Relaxed crystal structures

Mg3In2O6 (C2/m), relaxed in r2SCAN:
{"group": "C2/m", "cell": {"a": 5.361, "b": 9.209, "c": 5.353, "beta": 109.64}, "sites": [["In", "4g", 0, 0.1685, 0], ["Mg", "2c", 0, 0, 0.5], ["Mg", "4h", 0, 0.6585, 0.5], ["O", "4i", 0.2357, 0, 0.2761], ["O", "8j", 0.2716, 0.3207, 0.2673]]}

Mg9In2O12 (C2/m), relaxed in r2SCAN:
{"group": "C2/m", "cell": {"a": 5.232, "b": 9.063, "c": 10.071, "beta": 99.99}, "sites": [["In", "4g", 0, 0.3334, 0], ["Mg", "4i", 0.7594, 0, 0.2564], ["Mg", "8j", 0.7482, 0.3371, 0.2561], ["Mg", "2d", 0.5, 0, 0.5], ["Mg", "4h", 0.5, 0.3311, 0.5], ["O", "4i", 0.4008, 0, 0.1387], ["O", "8j", 0.3689, 0.3226, 0.1387], ["O", "4i", 0.1245, 0, 0.3756], ["O", "8j", 0.1271, 0.3338, 0.3796]]}

Mg9In2O12 (C2/m), relaxed in HSEsol:
{"group": "C2/m", "cell": {"a": 5.194, "b": 8.997, "c": 9.99, "beta": 99.99}, "sites": [["In", "4g", 0, 0.3334, 0], ["Mg", "4i", 0.7593, 0, 0.2562], ["Mg", "8j", 0.7481, 0.3371, 0.2559], ["Mg", "2d", 0.5, 0, 0.5], ["Mg", "4h", 0.5, 0.3312, 0.5], ["O", "4i", 0.4011, 0, 0.138], ["O", "8j", 0.3684, 0.3223, 0.138], ["O", "4i", 0.1245, 0, 0.3756], ["O", "8j", 0.127, 0.3338, 0.3794]]}

Mg9V2O12 (C2/m), relaxed in r2SCAN:
{"group": "C2/m", "cell": {"a": 5.13, "b": 8.915, "c": 9.82, "beta": 100.42}, "sites": [["V", "4g", 0, 0.3361, 0], ["Mg", "4i", 0.7553, 0, 0.2495], ["Mg", "8j", 0.7423, 0.3377, 0.2475], ["Mg", "2d", 0.5, 0, 0.5], ["Mg", "4h", 0.5, 0.3309, 0.5], ["O", "4i", 0.3984, 0, 0.1265], ["O", "8j", 0.3564, 0.3205, 0.1256], ["O", "4i", 0.122, 0, 0.3717], ["O", "8j", 0.1243, 0.3338, 0.3755]]}

Mg6V2O9 (R-3), relaxed in r2SCAN:
{"group": "R-3", "cell": {"a": 5.137, "c": 21.691}, "sites": [["V", "6c", 0, 0, 0.3332], ["Mg", "18f", 0.6747, -0.0026, 0.1105], ["O", "18f", 0.3611, 0.001, 0.0561], ["O", "6c", 0, 0, 0.165], ["O", "3b", 0, 0, 0.5]]}

Mg10In2O13 (P-1), relaxed in r2SCAN:
{"group": "P-1", "cell": {"a": 5.2, "b": 5.253, "c": 9.612, "alpha": 100.57, "beta": 89.98, "gamma": 99.42}, "sites": [["In", "2i", 0.461, 0.7817, 0.0793], ["Mg", "2i", 0.9268, 0.5424, 0.1555], ["Mg", "2i", 0.3678, 0.305, 0.2376], ["Mg", "2i", 0.8514, 0.0799, 0.3089], ["Mg", "2i", 0.3063, 0.8482, 0.3919], ["Mg", "2i", 0.7698, 0.6149, 0.4613], ["O", "2i", 0.2317, 0.4026, 0.0413], ["O", "2i", 0.6712, 0.1739, 0.1305], ["O", "2i", 0.1569, 0.9204, 0.2111], ["O", "2i", 0.6204, 0.6957, 0.2744], ["O", "2i", 0.075, 0.4595, 0.3481], ["O", "2i", 0.5395, 0.2341, 0.4264], ["O", "1b", 0, 0, 0.5]]}

Mg10V2O13 (P-1), relaxed in r2SCAN:
{"group": "P-1", "cell": {"a": 5.133, "b": 5.125, "c": 9.405, "alpha": 100.97, "beta": 89.17, "gamma": 99.45}, "sites": [["V", "2i", 0.4708, 0.7866, 0.0759], ["Mg", "2i", 0.9281, 0.5366, 0.1494], ["Mg", "2i", 0.3775, 0.3074, 0.2312], ["Mg", "2i", 0.8543, 0.0737, 0.3021], ["Mg", "2i", 0.3115, 0.8463, 0.3875], ["Mg", "2i", 0.7709, 0.6152, 0.4607], ["O", "2i", 0.2546, 0.4135, 0.0388], ["O", "2i", 0.6758, 0.1531, 0.1194], ["O", "2i", 0.1752, 0.9118, 0.1983], ["O", "2i", 0.6227, 0.6942, 0.2669], ["O", "2i", 0.0764, 0.4565, 0.3441], ["O", "2i", 0.5408, 0.2335, 0.4243], ["O", "1b", 0, 0, 0.5]]}

Mg10Ga2O13 (P-1), no spin, relaxed in r2SCAN:
{"group": "P-1", "cell": {"a": 5.143, "b": 5.127, "c": 9.345, "alpha": 100.9, "beta": 89.8, "gamma": 99.32}, "sites": [["Ga", "2i", 0.4573, 0.7793, 0.0771], ["Mg", "2i", 0.9271, 0.5397, 0.1491], ["Mg", "2i", 0.3711, 0.3021, 0.2279], ["Mg", "2i", 0.8514, 0.0738, 0.2999], ["Mg", "2i", 0.3085, 0.8465, 0.3879], ["Mg", "2i", 0.7701, 0.6153, 0.461], ["O", "2i", 0.2537, 0.4173, 0.038], ["O", "2i", 0.6632, 0.1465, 0.1137], ["O", "2i", 0.1693, 0.9128, 0.1993], ["O", "2i", 0.6177, 0.6954, 0.264], ["O", "2i", 0.0725, 0.4558, 0.3431], ["O", "2i", 0.5402, 0.2341, 0.4239], ["O", "1b", 0, 0, 0.5]]}

Mg9Ga2O12 (C2/m), no spin, relaxed in r2SCAN:
{"group": "C2/m", "cell": {"a": 5.14, "b": 8.903, "c": 9.738, "beta": 100.15}, "sites": [["Ga", "4g", 0, 0.3334, 0], ["Mg", "4i", 0.7579, 0, 0.2465], ["Mg", "8j", 0.7439, 0.3381, 0.2461], ["Mg", "2d", 0.5, 0, 0.5], ["Mg", "4h", 0.5, 0.3309, 0.5], ["O", "4i", 0.405, 0, 0.1224], ["O", "8j", 0.3587, 0.3178, 0.1225], ["O", "4i", 0.1227, 0, 0.3704], ["O", "8j", 0.1255, 0.3339, 0.3747]]}

Ca10In2O13 (P-1), relaxed in r2SCANh:
{"group": "P-1", "cell": {"a": 5.837, "b": 5.791, "c": 10.537, "alpha": 101.15, "beta": 89.66, "gamma": 99.25}, "sites": [["In", "2i", 0.4629, 0.7778, 0.0765], ["Ca", "2i", 0.9277, 0.5349, 0.1463], ["Ca", "2i", 0.3727, 0.2993, 0.2244], ["Ca", "2i", 0.8517, 0.0707, 0.2956], ["Ca", "2i", 0.3098, 0.8443, 0.3871], ["Ca", "2i", 0.7701, 0.6152, 0.4602], ["O", "2i", 0.2656, 0.4224, 0.0363], ["O", "2i", 0.66, 0.1398, 0.1085], ["O", "2i", 0.1757, 0.9048, 0.1969], ["O", "2i", 0.6185, 0.6944, 0.2601], ["O", "2i", 0.0718, 0.4544, 0.3426], ["O", "2i", 0.5397, 0.233, 0.4205], ["O", "1b", 0, 0, 0.5]]}

Mg10In2O13 (P-1), no spin, relaxed in r2SCAN:
{"group": "P-1", "cell": {"a": 5.244, "b": 5.209, "c": 9.622, "alpha": 100.4, "beta": 90.18, "gamma": 99.81}, "sites": [["Mg", "2i", 0.4628, 0.7892, 0.0763], ["In", "2i", 0.9203, 0.5415, 0.1516], ["Mg", "2i", 0.3725, 0.3004, 0.2313], ["Mg", "2i", 0.845, 0.077, 0.307], ["Mg", "2i", 0.3088, 0.8513, 0.3902], ["Mg", "2i", 0.7657, 0.6179, 0.4636], ["O", "2i", 0.252, 0.4145, 0.0449], ["O", "2i", 0.6663, 0.1608, 0.1258], ["O", "2i", 0.1608, 0.9244, 0.2098], ["O", "2i", 0.6129, 0.6988, 0.2747], ["O", "2i", 0.0762, 0.4578, 0.3502], ["O", "2i", 0.5404, 0.2349, 0.4264], ["O", "1b", 0, 0, 0.5]]}

Mg10In2O13 (P-1), no spin, relaxed in r2SCAN:
{"group": "P-1", "cell": {"a": 5.209, "b": 6.781, "c": 8.04, "alpha": 115.12, "beta": 96.15, "gamma": 82.36}, "sites": [["In", "2i", 0.4634, 0.0745, 0.8475], ["Mg", "2i", 0.2211, 0.5491, 0.9237], ["Mg", "2i", 0.7095, 0.6145, 0.7673], ["Mg", "2i", 0.9272, 0.1509, 0.6959], ["Mg", "2i", 0.1498, 0.6916, 0.6158], ["Mg", "2i", 0.3858, 0.2413, 0.543], ["O", "2i", 0.121, 0.2874, 0.9568], ["O", "2i", 0.3693, 0.7863, 0.8719], ["O", "2i", 0.5836, 0.3454, 0.8049], ["O", "2i", 0.801, 0.8746, 0.7086], ["O", "2i", 0.0408, 0.4266, 0.6553], ["O", "2i", 0.2643, 0.958, 0.573], ["O", "1h", 0.5, 0.5, 0.5]]}

Ca8In2O11 (P-1), relaxed in r2SCAN:
{"group": "P-1", "cell": {"a": 5.84, "b": 5.788, "c": 8.777, "alpha": 84.38, "beta": 89.51, "gamma": 99.22}, "sites": [["In", "2i", 0.4564, 0.7362, 0.0905], ["Ca", "2i", 0.9148, 0.4554, 0.1734], ["Ca", "2i", 0.3509, 0.1758, 0.2675], ["Ca", "2i", 0.8248, 0.9109, 0.3517], ["Ca", "2i", 0.2757, 0.6354, 0.459], ["O", "2i", 0.2613, 0.4016, 0.0434], ["O", "2i", 0.6509, 0.0817, 0.1294], ["O", "2i", 0.1566, 0.7974, 0.2345], ["O", "2i", 0.5941, 0.5533, 0.3081], ["O", "2i", 0.0414, 0.2689, 0.407], ["O", "1f", 0.5, 0, 0.5]]}

Ca8In2O11 (P1), no spin, relaxed in r2SCAN:
{"group": "P1", "cell": {"a": 5.822, "b": 5.835, "c": 8.825, "alpha": 83.83, "beta": 90.79, "gamma": 100.13}, "sites": [["In", "1a", 0.4564, 0.7362, 0.0905], ["Ca", "1a", 0.5683, 0.2511, 0.905], ["Ca", "1a", 0.9295, 0.4537, 0.1657], ["In", "1a", 0.1138, 0.5268, 0.8171], ["Ca", "1a", 0.3672, 0.1718, 0.2629], ["Ca", "1a", 0.6817, 0.8114, 0.7331], ["Ca", "1a", 0.8411, 0.9042, 0.3471], ["Ca", "1a", 0.2034, 0.0755, 0.6415], ["Ca", "1a", 0.2973, 0.627, 0.4552], ["Ca", "1a", 0.7493, 0.3538, 0.535], ["O", "1a", 0.2722, 0.4047, 0.035], ["O", "1a", 0.8081, 0.5917, 0.9362], ["O", "1a", 0.6632, 0.0648, 0.136], ["O", "1a", 0.3588, 0.8675, 0.859], ["O", "1a", 0.1687, 0.7939, 0.2333], ["O", "1a", 0.8935, 0.2002, 0.7543], ["O", "1a", 0.6083, 0.5452, 0.2998], ["O", "1a", 0.4194, 0.4424, 0.6835], ["O", "1a", 0.0618, 0.2606, 0.4007], ["O", "1a", 0.9856, 0.7126, 0.5938], ["O", "1a", 0.5248, -0.0071, 0.497]]}

Ca9In2O12 (P1), relaxed in r2SCAN:
{"group": "P1", "cell": {"a": 5.827, "b": 5.839, "c": 10.069, "alpha": 89.89, "beta": 107.56, "gamma": 100.12}, "sites": [["In", "1a", 0.5012, 0.7589, 0.0827], ["In", "1a", 0.0252, 0.4798, 0.831], ["Ca", "1a", 0.5231, 0.2264, 0.9121], ["Ca", "1a", 0.0122, 0.4947, 0.1514], ["Ca", "1a", 0.4991, 0.2377, 0.2384], ["Ca", "1a", 0.5508, 0.7429, 0.7566], ["Ca", "1a", 0.0146, 0.9881, 0.3188], ["Ca", "1a", 0.0279, 0.9871, 0.6701], ["Ca", "1a", 0.5234, 0.7409, 0.4153], ["Ca", "1a", 0.519, 0.2367, 0.5753], ["Ca", "1a", 0.0226, 0.4876, 0.4944], ["O", "1a", 0.2915, 0.4133, 0.0309], ["O", "1a", 0.7796, 0.5728, 0.9398], ["O", "1a", 0.7314, 0.0979, 0.1235], ["O", "1a", 0.2911, 0.8324, 0.8702], ["O", "1a", 0.2862, 0.8518, 0.2127], ["O", "1a", 0.7735, 0.1361, 0.7752], ["O", "1a", 0.7575, 0.6179, 0.2742], ["O", "1a", 0.2618, 0.3651, 0.708], ["O", "1a", 0.2632, 0.3637, 0.3667], ["O", "1a", 0.7865, 0.6109, 0.627], ["O", "1a", 0.771, 0.1152, 0.4528], ["O", "1a", 0.2729, 0.8626, 0.5377]]}

Ca9In2O12 (Cmcm), relaxed in r2SCAN:
{"group": "Cmcm", "cell": {"a": 3.306, "b": 11.095, "c": 33.774}, "sites": [["Ca", "8f", 0, 0.6365, 0.0216], ["Ca", "8f", 0, 0.9099, 0.0649], ["Ca", "8f", 0, 0.1834, 0.108], ["Ca", "8f", 0, 0.4539, 0.152], ["In", "8f", 0, 0.7187, 0.1965], ["Ca", "4c", 0, 0.9711, 0.25], ["O", "4a", 0, 0, 0], ["O", "8f", 0, 0.2733, 0.0432], ["O", "8f", 0, 0.5457, 0.0865], ["O", "8f", 0, 0.8175, 0.1299], ["O", "8f", 0, 0.0984, 0.1722], ["O", "8f", 0, 0.345, 0.2081], ["O", "4c", 0, 0.617, 0.25]]}

Ca9In2O12 (P-1), relaxed in r2SCAN:
{"group": "P-1", "cell": {"a": 5.843, "b": 5.794, "c": 9.988, "alpha": 90.73, "beta": 106.59, "gamma": 99.26}, "sites": [["In", "2i", 0.5012, 0.759, 0.0829], ["Ca", "2i", 0.0009, 0.4988, 0.1591], ["Ca", "2i", 0.4845, 0.2437, 0.2429], ["Ca", "2i", -0.0012, 0.9965, 0.3232], ["Ca", "2i", 0.5053, 0.7504, 0.4192], ["Ca", "1g", 0, 0.5, 0.5], ["O", "2i", 0.2831, 0.413, 0.0394], ["O", "2i", 0.7152, 0.113, 0.1183], ["O", "2i", 0.2743, 0.857, 0.2143], ["O", "2i", 0.7484, 0.628, 0.283], ["O", "2i", 0.2421, 0.3709, 0.3706], ["O", "2i", 0.7531, 0.1271, 0.4582]]}

Ca8In2O11 (Cmcm), relaxed in r2SCANh:
{"group": "Cmcm", "cell": {"a": 3.291, "b": 11.059, "c": 30.834}, "sites": [["Ca", "4a", 0, 0, 0], ["Ca", "8f", 0, 0.2734, 0.0474], ["Ca", "8f", 0, 0.547, 0.0946], ["Ca", "8f", 0, 0.8176, 0.1428], ["In", "8f", 0, 0.0823, 0.1915], ["Ca", "4c", 0, 0.3346, 0.25], ["O", "8f", 0, 0.6368, 0.0236], ["O", "8f", 0, 0.9092, 0.0711], ["O", "8f", 0, 0.1811, 0.1187], ["O", "8f", 0, 0.4627, 0.1649], ["O", "8f", 0, 0.7085, 0.2042], ["O", "4c", 0, 0.9813, 0.25]]}

Ca8In2O11 (Cmcm), relaxed in r2SCAN:
{"group": "Cmcm", "cell": {"a": 3.298, "b": 11.079, "c": 30.894}, "sites": [["Ca", "4a", 0, 0, 0], ["Ca", "8f", 0, 0.2734, 0.0474], ["Ca", "8f", 0, 0.5469, 0.0945], ["Ca", "8f", 0, 0.8174, 0.1427], ["In", "8f", 0, 0.082, 0.1914], ["Ca", "4c", 0, 0.334, 0.25], ["O", "8f", 0, 0.6368, 0.0236], ["O", "8f", 0, 0.9093, 0.071], ["O", "8f", 0, 0.1812, 0.1184], ["O", "8f", 0, 0.4621, 0.1648], ["O", "8f", 0, 0.7087, 0.2042], ["O", "4c", 0, 0.9805, 0.25]]}

Ca8In2O11 (C2/m), relaxed in r2SCAN:
{"group": "C2/m", "cell": {"a": 11.063, "b": 3.315, "c": 30.817, "beta": 94.49}, "sites": [["In", "4i", 0.3692, 0, 0.0241], ["In", "4i", 0.3837, 0, 0.142], ["Ca", "4i", 0.121, 0, 0.0806], ["Ca", "4i", 0.6589, 0, 0.1898], ["Ca", "4i", 0.9405, 0, 0.2387], ["Ca", "4i", 0.2241, 0, 0.2858], ["Ca", "4i", 0.5079, 0, 0.3336], ["Ca", "4i", 0.7913, 0, 0.3811], ["Ca", "4i", 0.0748, 0, 0.4287], ["Ca", "4i", 0.3583, 0, 0.4762], ["O", "2a", 0, 0, 0], ["O", "4i", 0.7355, 0, 0.037], ["O", "4i", 0.4741, 0, 0.0833], ["O", "4i", 0.7556, 0, 0.1282], ["O", "4i", 0.0096, 0, 0.1685], ["O", "4i", 0.3009, 0, 0.2143], ["O", "4i", 0.5832, 0, 0.2622], ["O", "4i", 0.8658, 0, 0.3098], ["O", "4i", 0.1495, 0, 0.3573], ["O", "4i", 0.4331, 0, 0.4049], ["O", "4i", 0.7165, 0, 0.4524], ["O", "2c", 0, 0, 0.5]]}

Mg9In2O12 (C2/m), relaxed in r2SCAN:
{"group": "C2/m", "cell": {"a": 10.456, "b": 6.081, "c": 22.278, "beta": 89.92}, "sites": [["In", "4i", 0.6621, 0, 0.0304], ["In", "8j", 0.9129, 0.2533, 0.1169], ["Mg", "2a", 0, 0, 0], ["Mg", "4i", 0.1663, 0, 0.1166], ["Mg", "4i", 0.3313, 0, 0.2319], ["Mg", "4i", 0.8281, 0, 0.2287], ["Mg", "8j", 0.5866, 0.2453, 0.2281], ["Mg", "4i", -0.0003, 0, 0.3368], ["Mg", "4i", 0.4998, 0, 0.3376], ["Mg", "8j", 0.2498, 0.2501, 0.338], ["Mg", "4i", 0.6665, 0, 0.446], ["Mg", "4i", 0.1664, 0, 0.4458], ["Mg", "8j", 0.9167, 0.2499, 0.4458], ["O", "4i", 0.3257, 0, 0.063], ["O", "4i", 0.8472, 0, 0.0581], ["O", "8j", 0.5762, 0.2772, 0.0608], ["O", "4i", 0.0017, 0, 0.1749], ["O", "4i", 0.493, 0, 0.1778], ["O", "8j", 0.7522, 0.2631, 0.1768], ["O", "4i", 0.6663, 0, 0.2829], ["O", "4i", 0.1655, 0, 0.2839], ["O", "8j", 0.9168, 0.2486, 0.2836], ["O", "4i", 0.3332, 0, 0.3917], ["O", "4i", 0.8329, 0, 0.3917], ["O", "8j", 0.5833, 0.2495, 0.3917], ["O", "2c", 0, 0, 0.5], ["O", "2d", 0.5, 0, 0.5], ["O", "4f", 0.25, 0.25, 0.5]]}

Mg9In2O12 (P-3m1), relaxed in r2SCAN:
{"group": "P-3m1", "cell": {"a": 6.075, "c": 22.279}, "sites": [["In", "6i", 0.1689, 0.8311, 0.1132], ["Mg", "1a", 0, 0, 0], ["Mg", "2d", "2/3", "1/3", 0.0309], ["Mg", "2d", "1/3", "2/3", 0.2321], ["Mg", "6i", 0.829, 0.171, 0.2285], ["Mg", "2c", 0, 0, 0.337], ["Mg", "6i", 0.5, 0.5, 0.338], ["Mg", "2d", "2/3", "1/3", 0.4461], ["Mg", "6i", 0.1665, 0.8335, 0.4459], ["O", "2d", "1/3", "2/3", 0.0591], ["O", "6i", 0.8432, 0.1568, 0.0588], ["O", "2c", 0, 0, 0.1761], ["O", "6i", 0.4918, 0.5082, 0.1776], ["O", "2d", "2/3", "1/3", 0.2828], ["O", "6i", 0.1658, 0.8342, 0.2839], ["O", "2d", "1/3", "2/3", 0.3918], ["O", "6i", 0.833, 0.167, 0.3918], ["O", "1b", 0, 0, 0.5], ["O", "3f", 0.5, 0, 0.5]]}
